Relaxed surfaces of Ba2PtTiO6 (Fm-3m)

Miller indices refer to the conventional cell with roughly a = 8.1 Å. A slab's termination, or an adsorbate's site, needn't be the most stable one. Unless it was free, the lattice is the bulk crystal's, which may come from another functional.

A (211) slab (14 Ba, 42 O, 7 Pt and 7 Ti atoms), relaxed in r2SCAN:
70
Lattice="5.6693 0 0 0 13.8869 0 0 0 27.2794" pbc="T T F"
O 0.081 3.962 7.275
O 0.08 10.913 7.517
Ba 0.081 8.529 8.333
Pt 0.081 5.248 8.504
Ba 0.081 1.45 8.669
O 2.914 8.376 8.75
O 2.916 1.433 8.868
Ti 0.081 11.869 8.958
O 1.58 5.891 9.357
O 4.25 5.89 9.355
O 1.515 12.9 9.413
O 4.317 12.9 9.413
Ti 2.915 7.293 10.138
O 0.082 10.49 10.208
Pt 2.916 0.128 10.347
Ba 2.916 3.576 10.403
Ba 2.916 10.608 10.383
O 0.081 3.368 10.468
O 1.484 8.153 11.024
O 4.349 8.154 11.022
O 1.475 1.178 11.262
O 4.356 1.178 11.263
O 2.916 5.819 11.949
Pt 0.081 9.306 11.905
Ti 0.081 2.39 11.965
Ba 0.081 5.812 11.984
O 2.916 12.707 12.066
Ba 0.081 12.859 12.121
O 1.472 3.459 12.841
O 4.36 3.46 12.841
O 1.512 10.454 12.759
O 4.319 10.454 12.759
O 0.081 8.131 13.502
Pt 2.916 4.629 13.64
Ba 2.916 8.05 13.59
Ti 2.916 11.572 13.64
Ba 2.916 1.208 13.689
O 0.081 1.127 13.778
O 1.472 5.799 14.438
O 4.36 5.798 14.438
O 1.512 12.691 14.52
O 4.319 12.691 14.521
Ba 0.081 10.285 15.159
O 2.916 10.437 15.213
Ba 0.081 3.446 15.296
O 2.916 3.439 15.33
Ti 0.081 6.868 15.315
Pt 0.081 13.839 15.374
O 1.475 8.08 16.017
O 4.356 8.08 16.017
O 1.484 1.105 16.255
O 4.349 1.104 16.257
O 0.081 5.89 16.811
Ba 2.916 5.682 16.876
Pt 2.916 9.13 16.932
Ba 2.916 12.537 16.896
Ti 2.915 1.965 17.142
O 0.082 12.655 17.071
O 1.58 3.367 17.922
O 4.25 3.368 17.924
O 1.515 10.245 17.867
O 4.317 10.245 17.866
Ti 0.081 11.276 18.321
O 2.916 7.825 18.411
O 2.914 0.882 18.53
Ba 0.081 7.808 18.61
Pt 0.081 4.01 18.775
Ba 0.081 0.729 18.946
O 0.08 12.232 19.763
O 0.081 5.296 20.005

A (211) slab (14 Ba, 42 O, 7 Pt and 7 Ti atoms), relaxed in r2SCAN with the first 30 atoms held:
70
Lattice="5.6693 0 0 0 13.8869 0 0 0 26.4728" pbc="T T F"
O 1.438 3.455 11.173
O 4.232 3.455 11.173
O 1.397 10.432 11.196
O 4.272 10.432 11.196
Ba 0 1.157 12.003
O 2.835 1.174 11.98
Pt 0 4.629 12.003
Ba 0 8.101 12.003
O 2.835 8.084 12.026
Ti 0 11.572 12.003
O 1.438 5.803 12.833
O 4.232 5.803 12.833
O 1.397 12.713 12.81
O 4.272 12.713 12.81
Pt 2.835 0 13.64
Ba 2.835 3.472 13.64
Ti 2.835 6.943 13.64
O 0 10.432 13.616
Ba 2.835 10.415 13.64
O 0 3.455 13.663
O 1.438 8.084 14.446
O 4.232 8.084 14.446
O 1.397 1.174 14.47
O 4.272 1.174 14.47
Ti 0 2.314 15.276
Ba 0 5.786 15.276
O 2.835 5.803 15.253
Pt 0 9.258 15.276
Ba 0 12.73 15.276
O 2.835 12.713 15.3
O 1.326 13.108 7.846
O 4.343 13.108 7.846
O 1.286 5.993 8.014
O 4.383 5.993 8.014
Ba 0 3.671 8.324
Pt 0 0.257 8.525
Ba 0 10.623 8.637
O 2.835 3.472 8.786
Ti 0 6.854 8.801
O 2.835 10.523 8.837
O 1.348 1.301 9.477
O 4.321 1.301 9.477
O 1.367 8.298 9.544
O 4.302 8.298 9.544
Ba 2.835 5.844 10.144
Ti 2.835 2.462 10.183
Ba 2.835 12.836 10.192
Pt 2.835 9.322 10.319
O 0 5.843 10.442
O 0 12.573 10.533
O 1.398 3.485 16.152
O 4.271 3.485 16.152
O 1.409 10.387 16.185
O 4.26 10.387 16.185
Ba 2.835 8.081 16.766
Ba 2.835 1.086 16.882
Pt 2.835 4.557 17.005
O 0 1.508 17.095
O 0 8.082 17.14
Ti 2.835 11.323 17.201
O 1.431 5.706 17.978
O 4.238 5.706 17.978
Pt 0 13.72 18.011
O 1.411 12.332 18.19
O 4.258 12.332 18.19
Ti 0 6.705 18.283
O 2.835 3.266 18.521
O 2.835 10.061 18.474
Ba 0 3.368 18.67
Ba 0 10.354 18.757

A (110) slab (8 Ba, 24 O, 4 Pt and 4 Ti atoms), relaxed in r2SCAN:
40
Lattice="5.6693 0 0 0 8.0176 0 0 0 27.179" pbc="T T F"
O 4.538 0 7.931
O 1.826 4.009 8.213
Pt 0.263 0 9.122
Ba 3.1 1.935 9.222
O 0.174 2.059 9.231
O 0.174 5.959 9.231
Ba 3.1 6.083 9.222
Ti 0.495 4.009 9.313
O 1.522 0 10.591
O 4.214 4.009 10.567
O 1.393 4.009 10.889
O 4.135 0 10.958
Ba 0.015 1.99 12.123
Ba 0.015 6.028 12.123
Ti 2.885 0 12.214
O 2.834 1.993 12.167
Pt 2.897 4.009 12.157
O 2.834 6.025 12.167
O 1.297 0 13.512
O 4.391 4.009 13.485
O 4.113 0 13.694
O 1.538 4.009 13.667
Pt 5.607 0 15.022
O 0.001 2.016 15.012
Ti 5.619 4.009 14.965
O 0.001 6.002 15.012
Ba 2.82 2.019 15.056
Ba 2.82 5.999 15.056
O 4.369 4.009 16.221
O 1.442 0 16.29
O 4.29 0 16.612
O 1.313 4.009 16.588
Ti 2.339 0 17.866
O 2.661 1.95 17.948
O 2.661 6.067 17.948
Ba 5.404 2.074 17.957
Ba 5.404 5.944 17.957
Pt 2.572 4.009 18.057
O 1.009 0 18.966
O 3.966 4.009 19.248

A (100) slab (6 Ba, 18 O, 3 Pt and 3 Ti atoms), relaxed in r2SCAN with the first 10 atoms held:
30
Lattice="5.6693 0 0 0 5.6693 0 0 0 25.8506" pbc="T T F"
Ti 0 0 11.909
O 1.397 1.397 11.909
O 4.272 1.397 11.909
Pt 2.835 2.835 11.909
O 1.397 4.272 11.909
O 4.272 4.272 11.909
O 0 0 13.885
Ba 2.835 0 13.913
Ba 0 2.835 13.913
O 2.835 2.835 13.942
Pt 0 0 7.935
O 1.449 1.449 7.903
O 4.22 1.449 7.903
O 1.449 4.22 7.903
O 4.22 4.22 7.903
Ti 2.835 2.835 8.022
Ba 2.835 0 9.775
Ba 0 2.835 9.775
O 0 0 9.876
O 2.835 2.835 9.891
Pt 0 0 15.968
O 1.432 1.432 15.989
O 4.237 1.432 15.989
Ti 2.835 2.835 16
O 1.432 4.237 15.989
O 4.237 4.237 15.989
Ba 2.835 0 17.847
Ba 0 2.835 17.847
O 2.835 2.835 17.879
O 0 0 17.994

A (210) slab (12 Ba, 36 O, 6 Pt and 6 Ti atoms), relaxed in r2SCAN:
60
Lattice="8.0176 0 0 -4.0088 8.964 0 0 0 26.5823" pbc="T T F"
O 0.014 5.779 7.751
Ba 1.986 1.221 7.952
O -2.201 7.452 8.346
Pt 0.051 7.471 8.435
O 2.163 7.295 8.543
O 0.163 2.81 8.822
O 3.916 2.897 8.819
Ti 3.993 7.46 8.973
Ba -1.784 4.508 9.419
O 3.982 0.169 9.459
O 0.028 0.113 9.666
Ba 1.891 4.66 9.659
Ti 4.1 2.042 10.354
O 4.098 6.297 10.363
O 2.038 1.799 10.562
Pt 0.01 1.886 10.583
O 5.986 1.929 10.564
O -0.041 6.261 10.799
O 0.022 3.644 11.474
O 3.99 3.594 11.455
Ba -1.907 8.138 11.527
Ba 1.916 8.166 11.515
O 2.009 5.438 12.324
Pt 4.021 5.41 12.32
O -0.049 0.924 12.392
O -1.985 5.366 12.401
Ti -0.03 5.406 12.384
O 4.038 0.818 12.475
O 4.023 7.231 13.163
Ba 2.034 2.684 13.271
Ba 5.983 2.694 13.311
O -0.014 7.111 13.419
O 3.98 4.56 14.107
O 1.985 0.012 14.181
O 0.049 4.454 14.191
Ti -3.979 8.936 14.198
Pt -0.012 8.933 14.263
O 2 8.905 14.258
O -0.022 1.735 15.108
O 4.027 1.784 15.127
Ba -2.101 6.204 15.055
Ba 2.092 6.177 15.068
O 4.05 8.082 15.784
O 2.031 3.45 16.018
Pt -0.01 3.493 15.999
O 5.98 3.58 16.02
Ti 3.917 3.336 16.229
O -0.09 8.045 16.219
Ba 6.127 0.718 16.924
O -0.028 5.265 16.916
O 4.035 5.209 17.123
Ba 1.784 0.87 17.163
Ti 0.016 6.883 17.609
O 4.102 2.481 17.763
O -0.163 2.569 17.76
O 1.846 7.047 18.04
Pt 3.958 6.871 18.147
O -1.807 6.89 18.236
Ba 6.032 4.157 18.63
O 3.995 8.563 18.831

A (210) slab (36 Ba, 108 O, 18 Pt and 18 Ti atoms), relaxed in r2SCAN:
180
Lattice="9.8195 0 0 0 21.9572 0 0 0 26.5823" pbc="T T F"
O 1.473 7.19 7.616
O 8.856 1.644 7.653
O 2.042 12.453 7.691
O 8.688 4.644 7.841
O 5.181 19.543 7.789
Ba 3.348 5.245 7.869
Ba 6.868 12.398 7.881
Ba 0.284 19.559 7.918
Pt 9.707 3.228 8.19
O 4.452 13.698 8.241
Pt 3.576 11.758 8.396
Pt 6.719 18.781 8.441
O 7.583 20.709 8.379
O 5.725 16.995 8.511
O 2.631 9.992 8.618
O 5.7 6.011 8.725
O 7.559 9.913 8.737
O 4.25 2.523 8.84
O 9.017 13.41 8.793
O 0.997 17.212 8.831
O 2.389 20.647 8.815
Ti 8.269 0.341 8.941
Ti 2.007 8.265 8.86
Ti 5.149 15.293 8.968
O 1.466 3.531 9.074
Ba 8.116 7.13 9.349
O 5.097 11.067 9.408
Ba 1.522 14.497 9.411
Ba 4.697 21.706 9.394
O 8.281 18.203 9.467
Ba 6.604 3.721 9.641
O 3.298 7.25 9.626
Ba 0.179 11.082 9.608
O 6.603 14.593 9.672
Ba 3.423 18.325 9.683
O 9.801 21.868 9.675
O 0.716 8.381 10.234
O 7.262 1.021 10.285
Ti 6.702 10.09 10.26
Ti 3.464 2.724 10.388
O 4.025 15.655 10.358
Ti 0.128 17.401 10.374
O 3.931 4.714 10.475
Pt 4.927 6.546 10.5
O 5.826 8.384 10.467
O 7.352 12.063 10.515
O 2.483 1.099 10.563
Pt 8.227 13.887 10.567
O 9.085 15.727 10.58
O 0.725 19.36 10.574
Pt 1.621 21.175 10.59
O 8.984 4.783 10.723
O 2.425 12.175 10.77
O 5.681 19.459 10.826
O 6.546 5.791 11.385
O 8.143 9.548 11.374
O 0.009 13.164 11.447
O 4.86 2.22 11.469
Ba 1.6 5.813 11.468
Ba 3.363 9.595 11.476
Ba 4.905 13.078 11.509
O 1.596 16.865 11.463
Ba 6.623 16.882 11.54
O 3.252 20.474 11.466
Ba 0.044 2.205 11.564
Ba 8.149 20.344 11.609
Pt 9.8 8.791 12.212
Pt 6.519 1.433 12.31
O 7.367 3.268 12.276
Ti 8.171 5.165 12.276
O 4.109 7 12.327
O 8.934 6.961 12.274
O 0.824 10.614 12.256
Ti 1.629 12.489 12.344
Pt 3.244 16.093 12.315
O 4.083 17.924 12.329
O 2.296 3.323 12.423
O 5.6 10.632 12.431
O 2.386 14.283 12.399
O 7.365 14.314 12.373
Ti 4.881 19.777 12.401
O 0.796 21.613 12.42
O 5.65 21.578 12.443
O 8.86 17.948 12.513
O 1.647 8.041 13.073
O 4.909 15.348 13.149
O 8.173 0.69 13.15
Ba 4.856 4.414 13.235
Ba 6.521 8.095 13.229
Ba 8.12 11.695 13.215
Ba 3.225 0.734 13.297
Ba 9.78 15.411 13.318
Ba 1.56 19.01 13.303
O 9.727 4.458 13.382
O 3.172 11.757 13.383
O 6.434 19.065 13.459
O 9.041 9.157 14.019
O 5.785 1.825 14.109
O 2.431 5.527 14.089
O 7.285 5.492 14.113
Ti 3.2 7.328 14.131
O 5.695 12.822 14.133
O 2.481 16.473 14.101
Pt 1.562 3.715 14.222
O 3.998 9.181 14.203
Pt 4.837 11.013 14.218
O 0.716 12.791 14.159
Ti 6.452 14.616 14.188
O 3.972 20.105 14.206
O 0.714 1.88 14.256
O 7.257 16.491 14.277
Pt 8.1 18.314 14.321
O 8.966 20.144 14.258
Ti 9.729 21.94 14.256
Ba 9.752 6.762 14.924
Ba 8.037 2.943 14.968
Ba 1.458 10.223 14.992
Ba 3.177 14.027 15.023
O 3.221 2.928 15.064
O 4.829 6.631 15.066
O 6.485 10.24 15.069
O 8.072 13.941 15.085
Ba 4.718 17.51 15.057
O 1.535 21.314 15.147
Ba 6.481 21.293 15.064
O 9.758 17.557 15.158
O 2.4 7.646 15.707
O 8.916 0.365 15.809
O 5.656 14.93 15.762
Pt 6.46 5.93 15.942
O 5.598 4.049 15.969
O 7.356 7.746 15.959
O 8.815 11.379 15.953
Pt 9.674 13.219 15.966
O 0.729 15.042 16.017
Pt 3.154 20.559 16.032
O 4.15 0.434 16.058
Ti 4.617 2.424 16.144
O 2.255 18.721 16.065
O 0.819 4.127 16.247
Ti 7.953 9.704 16.158
O 4.056 11.45 16.174
Ti 1.379 17.015 16.272
O 7.365 18.724 16.298
Ba 4.658 8.78 16.849
Ba 1.477 1.427 16.891
O 8.1 5.237 16.858
O 1.478 12.512 16.86
Ba 7.902 16.023 16.925
O 4.783 19.855 16.907
Ba 3.384 5.399 17.138
O 9.619 8.902 17.066
Ba 6.559 12.609 17.121
O 2.984 16.038 17.124
Ba 9.784 19.975 17.183
O 6.615 1.617 17.459
Ti 9.632 4.807 17.591
Ti 2.932 11.812 17.564
O 3.831 2.625 17.692
O 5.692 6.459 17.717
O 7.084 9.893 17.701
O 8.884 13.695 17.739
Ti 6.074 18.84 17.672
O 0.522 17.192 17.796
O 2.381 21.094 17.807
O 5.45 17.113 17.914
O 2.356 10.11 18.022
Pt 1.362 8.324 18.092
Pt 4.505 15.347 18.136
O 0.498 6.396 18.154
Pt 8.194 1.92 18.342
O 3.629 13.407 18.292
Ba 7.797 7.546 18.614
O 9.213 0.504 18.692
O 2.9 7.562 18.743
Ba 1.213 14.707 18.651
Ba 4.733 21.86 18.664
O 6.039 14.652 18.841
O 9.045 3.504 18.879
O 6.608 19.915 18.916
